Relaxed structures: Cmc21 Gd3GaO6(110) on P42/mnm TiO2(101)

2 cells of Gd3GaO6(110) on 3 of TiO2(101), with [001] along [10-1]; the film is strained by +0.2% and −3.6% in the plane and +2.1% along its normal. The learned potential PET-MAD placed the film on the substrate, for up to three pairs of terminations. DFT then relaxed up to 6 Å on each side of the interface, with the rest of the substrate held and the rest of the film rigid, and the same atoms of each slab alone.

The interface (12 Ga, 36 Gd, 168 O and 48 Ti atoms), relaxed in r2SCAN+rVV10:
264
Lattice="0 5.4581 0 -13.7624 0 0 0 0 53.76" pbc="T T F"
O -12.801 1.795 6.548
O -8.214 1.795 6.548
O -3.626 1.795 6.548
O -12.432 4.523 6.549
O -7.845 4.523 6.549
O -3.257 4.523 6.549
Ti -13.534 0.342 7.353
Ti -8.947 0.342 7.353
Ti -4.359 0.342 7.353
Ti -11.697 3.07 7.354
Ti -7.109 3.07 7.354
Ti -2.522 3.07 7.354
O -10.566 1.435 7.993
O -5.978 1.435 7.993
O -1.391 1.435 7.993
O -10.079 4.165 7.995
O -5.492 4.165 7.995
O -0.904 4.165 7.995
O -12.839 0.213 9.026
O -8.252 0.213 9.026
O -3.664 0.213 9.026
O -12.393 2.943 9.026
O -7.805 2.943 9.026
O -3.218 2.943 9.026
Ti -11.362 1.361 9.706
Ti -6.774 1.361 9.706
Ti -2.187 1.361 9.706
Ti -9.282 4.089 9.704
Ti -4.694 4.089 9.704
Ti -0.107 4.089 9.704
O -10.088 2.569 10.495
O -5.501 2.569 10.495
O -0.913 2.569 10.495
O -10.556 5.298 10.495
O -5.969 5.298 10.495
O -1.381 5.298 10.495
O -12.358 1.347 11.463
O -7.771 1.347 11.463
O -3.183 1.347 11.463
O -12.872 4.076 11.465
O -8.284 4.076 11.465
O -3.697 4.076 11.465
Ti -9.175 2.554 12.232
Ti -4.588 2.554 12.232
Ti 0 2.554 12.232
Ti -11.469 5.283 12.232
Ti -6.881 5.283 12.232
Ti -2.294 5.283 12.232
O -10.073 0.998 12.988
O -5.485 0.998 12.988
O -0.898 0.998 12.988
O -10.571 3.727 12.988
O -5.983 3.727 12.988
O -1.396 3.727 12.988
O -12.864 2.507 13.961
O -8.277 2.507 13.961
O -3.689 2.507 13.961
O -12.367 5.237 13.961
O -7.779 5.237 13.961
O -3.192 5.237 13.961
Ti -9.175 0.952 14.717
Ti -4.588 0.952 14.717
Ti 0 0.952 14.717
Ti -11.469 3.681 14.717
Ti -6.881 3.681 14.717
Ti -2.294 3.681 14.717
O -10.571 2.125 15.474
O -5.983 2.125 15.474
O -1.396 2.125 15.474
O -10.073 4.854 15.474
O -5.485 4.854 15.474
O -0.898 4.854 15.474
O -12.864 0.905 16.447
O -8.277 0.905 16.447
O -3.689 0.905 16.447
O -12.367 3.634 16.447
O -7.779 3.634 16.447
O -3.192 3.634 16.447
Ti -11.469 2.078 17.203
Ti -6.881 2.078 17.203
Ti -2.294 2.078 17.203
Ti -9.175 4.807 17.203
Ti -4.588 4.807 17.203
Ti 0 4.807 17.203
O -10.571 0.522 17.959
O -5.983 0.522 17.959
O -1.396 0.522 17.959
O -10.073 3.251 17.959
O -5.485 3.251 17.959
O -0.898 3.251 17.959
O -12.367 2.032 18.932
O -7.779 2.032 18.932
O -3.192 2.032 18.932
O -12.864 4.761 18.932
O -8.277 4.761 18.932
O -3.689 4.761 18.932
Ti -11.469 0.476 19.689
Ti -6.881 0.476 19.689
Ti -2.294 0.476 19.689
Ti -9.175 3.205 19.689
Ti -4.588 3.205 19.689
Ti 0 3.205 19.689
O -10.057 1.66 20.427
O -10.59 4.38 20.426
O -5.966 4.389 20.442
O -5.426 1.638 20.456
O -0.906 1.665 20.467
O -1.416 4.37 20.473
O -12.367 0.458 21.424
O -7.756 0.469 21.387
O -12.882 3.182 21.43
O -8.272 3.197 21.393
O -3.659 3.16 21.44
O -3.18 0.417 21.457
Ti -6.966 4.427 22.121
Ti -4.438 1.573 22.166
Ti -9.227 1.737 22.19
Ti -2.291 4.232 22.239
Ti -11.537 4.335 22.203
Ti -13.674 1.672 22.259
O -10.058 0.045 22.801
O -5.926 2.79 22.775
O -0.905 0.038 22.85
O -5.474 0.06 22.94
O -10.583 2.77 22.883
O -1.392 2.785 23.02
O -8.224 1.57 23.82
O -7.753 4.269 23.84
O -12.329 4.331 23.903
O -12.854 1.545 23.96
O -3.693 1.618 24.039
O -3.16 4.323 24.065
Ti -6.709 2.627 24.352
Ti -9.309 5.364 24.445
Ti -0.158 5.273 24.483
Ti -4.799 5.341 24.635
Ti -11.324 2.666 24.847
Ti -2.321 2.661 24.867
O -10.058 3.962 25.217
O -10.348 1.203 25.29
O -5.682 3.953 25.282
O -1.26 1.112 25.373
O -6.027 1.219 25.413
O -0.699 3.851 25.455
O -11.935 2.71 26.686
O -2.518 2.861 26.821
Gd -0.243 2.154 27.126
O -8.907 2.711 27.25
Gd -6.924 1.881 27.474
Ga -10.516 1.978 27.725
O -5.199 3.078 27.716
Ga -3.736 2.102 28.028
O -3.954 0.316 28.114
O -10.775 0.244 28.171
O -0.271 0.555 28.671
Gd -2.087 4.69 28.7
Gd -8.963 4.46 28.809
O -7.122 0.334 28.927
O -0.35 3.275 29.018
O -10.638 2.954 29.4
O -7.297 3.126 29.373
Gd -12.323 4.568 29.426
Gd -5.437 4.379 29.51
O -3.288 2.977 29.648
O -2.283 0.263 30.718
O -9.264 0.238 30.762
Gd -0.414 1.781 30.763
Gd -7.24 1.619 30.944
O -12.369 0.491 31.14
O -5.37 0.428 31.223
O -12.538 3.247 31.4
Gd -10.749 1.942 31.498
O -5.585 3.159 31.484
Gd -3.804 1.912 31.644
O -8.773 3 32.163
O -1.823 3.02 32.203
Ga -2.07 4.825 32.343
Ga -8.984 4.809 32.365
O -7.54 0.37 32.98
O -0.659 0.37 32.98
Gd -12.506 4.666 33.112
Gd -5.625 4.666 33.112
O -10.296 0.131 33.408
O -3.415 0.131 33.408
O -10.873 2.863 34.04
O -3.992 2.863 34.04
Gd -8.655 1.905 34.336
Gd -1.774 1.905 34.336
O -13.639 3.088 34.468
O -6.758 3.088 34.468
Ga -12.203 2.087 35.109
Ga -5.322 2.087 35.109
O -12.374 0.257 35.267
O -5.493 0.257 35.267
Gd -10.422 4.619 35.841
Gd -3.541 4.619 35.841
O -8.631 0.45 36.001
O -1.75 0.45 36.001
O -8.876 3.155 36.279
O -1.994 3.155 36.279
Gd -7.027 4.413 36.579
Gd -0.146 4.413 36.579
O -11.972 3.034 36.71
O -5.091 3.034 36.71
O -10.744 0.291 37.843
O -3.863 0.291 37.843
Gd -8.785 1.666 37.983
Gd -1.904 1.666 37.983
O -6.929 0.426 38.29
O -0.048 0.426 38.29
O -7.186 3.183 38.564
O -0.305 3.183 38.564
Gd -12.264 1.933 38.717
Gd -5.383 1.933 38.717
O -10.273 3.003 39.286
O -3.392 3.003 39.286
Ga -10.501 4.816 39.444
Ga -3.62 4.816 39.444
O -9.068 0.37 40.089
O -2.187 0.37 40.089
Gd -7.152 4.666 40.221
Gd -0.271 4.666 40.221
O -11.824 0.131 40.517
O -4.943 0.131 40.517
O -12.401 2.863 41.149
O -5.519 2.863 41.149
Gd -10.183 1.905 41.445
Gd -3.302 1.905 41.445
O -8.286 3.088 41.577
O -1.405 3.088 41.577
Ga -13.731 2.087 42.218
Ga -6.849 2.087 42.218
O -7.049 0.267 42.345
O -0.168 0.267 42.345
O -10.162 0.439 43.045
O -3.281 0.439 43.045
Gd -11.954 4.643 42.96
Gd -5.073 4.643 42.96
O -10.401 3.148 43.391
O -3.519 3.148 43.391
Gd -8.572 4.401 43.599
Gd -1.691 4.401 43.599
O -13.521 3.06 43.774
O -6.639 3.06 43.774
O -12.228 0.35 44.886
O -5.346 0.35 44.886
Gd -10.35 1.706 45.113
Gd -3.469 1.706 45.113
O -8.485 0.446 45.225
O -1.604 0.446 45.225
Gd -13.68 1.872 45.694
Gd -6.799 1.872 45.694
O -8.664 3.135 45.792
O -1.783 3.135 45.792
O -11.921 3.089 46.286
O -5.04 3.089 46.286
Ga -12.067 4.88 46.578
Ga -5.186 4.88 46.578
O -10.548 0.302 47.1
O -3.667 0.302 47.1
Gd -8.671 4.815 47.058
Gd -1.79 4.815 47.058
O -13.579 0.161 47.351
O -6.698 0.161 47.351

The strained slab of Cmc21 Gd3GaO6(110) alone (12 Ga, 36 Gd and 72 O atoms), relaxed in r2SCAN+rVV10:
120
Lattice="0 5.4581 0 -13.7624 0 0 0 0 33.6" pbc="T T F"
O -9.063 2.873 6.632
O -2.182 2.873 6.632
Gd -7.063 2.043 6.9
Gd -0.182 2.044 6.9
O -12.072 3.059 6.885
O -5.191 3.059 6.885
Ga -10.575 2.144 7.418
Ga -3.694 2.144 7.418
O -10.755 0.359 7.706
O -3.874 0.359 7.706
O -7.102 0.408 8.269
O -0.221 0.408 8.269
Gd -8.969 4.589 8.307
Gd -2.088 4.589 8.307
O -7.262 3.149 8.743
O -0.381 3.149 8.743
Gd -12.285 4.412 8.928
Gd -5.404 4.412 8.928
O -10.394 3.018 9.133
O -3.512 3.018 9.133
O -9.158 0.256 10.286
O -2.276 0.256 10.286
Gd -7.218 1.652 10.411
Gd -0.337 1.652 10.411
O -12.263 0.408 10.676
O -5.382 0.408 10.676
O -12.492 3.168 10.972
O -5.61 3.168 10.972
Gd -10.692 1.904 11.107
Gd -3.811 1.904 11.107
O -8.697 2.985 11.711
O -1.816 2.985 11.711
Ga -8.928 4.789 11.879
Ga -2.047 4.789 11.879
O -7.498 0.348 12.496
O -0.617 0.348 12.496
Gd -12.464 4.644 12.629
Gd -5.583 4.644 12.629
O -10.254 0.109 12.925
O -3.373 0.109 12.925
O -10.831 2.841 13.556
O -3.95 2.841 13.556
Gd -8.613 1.883 13.853
Gd -1.732 1.883 13.853
O -13.598 3.066 13.984
O -6.716 3.066 13.984
Ga -12.161 2.065 14.626
Ga -5.28 2.065 14.626
O -12.332 0.235 14.783
O -5.451 0.235 14.783
Gd -10.38 4.596 15.358
Gd -3.499 4.596 15.358
O -8.59 0.428 15.517
O -1.709 0.428 15.517
O -8.834 3.133 15.795
O -1.953 3.133 15.795
Gd -6.986 4.391 16.095
Gd -0.105 4.391 16.095
O -11.93 3.012 16.226
O -5.049 3.012 16.226
O -10.703 0.269 17.359
O -3.821 0.269 17.359
Gd -8.744 1.644 17.5
Gd -1.862 1.644 17.5
O -6.888 0.404 17.806
O -0.007 0.404 17.806
O -7.145 3.161 18.081
O -0.263 3.161 18.081
Gd -12.223 1.911 18.234
Gd -5.341 1.911 18.234
O -10.231 2.981 18.802
O -3.35 2.981 18.802
Ga -10.46 4.794 18.961
Ga -3.579 4.794 18.961
O -9.026 0.348 19.605
O -2.145 0.348 19.605
Gd -7.111 4.644 19.738
Gd -0.23 4.644 19.738
O -11.782 0.109 20.034
O -4.901 0.109 20.034
O -12.359 2.841 20.665
O -5.478 2.841 20.665
Gd -10.141 1.883 20.962
Gd -3.26 1.883 20.962
O -8.244 3.066 21.093
O -1.363 3.066 21.093
Ga -13.689 2.065 21.734
Ga -6.808 2.065 21.734
O -7.008 0.245 21.861
O -0.126 0.245 21.861
Gd -11.912 4.621 22.476
Gd -5.031 4.621 22.476
O -10.121 0.417 22.561
O -3.24 0.417 22.561
O -10.359 3.126 22.907
O -3.478 3.126 22.907
Gd -8.531 4.379 23.115
Gd -1.649 4.379 23.115
O -13.479 3.038 23.29
O -6.598 3.038 23.29
O -12.186 0.328 24.402
O -5.305 0.328 24.402
Gd -10.309 1.684 24.629
Gd -3.427 1.684 24.629
O -8.444 0.424 24.741
O -1.562 0.424 24.741
Gd -13.639 1.85 25.211
Gd -6.758 1.85 25.211
O -8.623 3.113 25.308
O -1.741 3.113 25.308
O -11.88 3.067 25.802
O -4.998 3.067 25.802
Ga -12.025 4.858 26.095
Ga -5.144 4.858 26.095
O -10.507 0.28 26.616
O -3.626 0.28 26.616
Gd -8.63 4.793 26.575
Gd -1.749 4.793 26.575
O -13.538 0.139 26.868
O -6.656 0.139 26.868
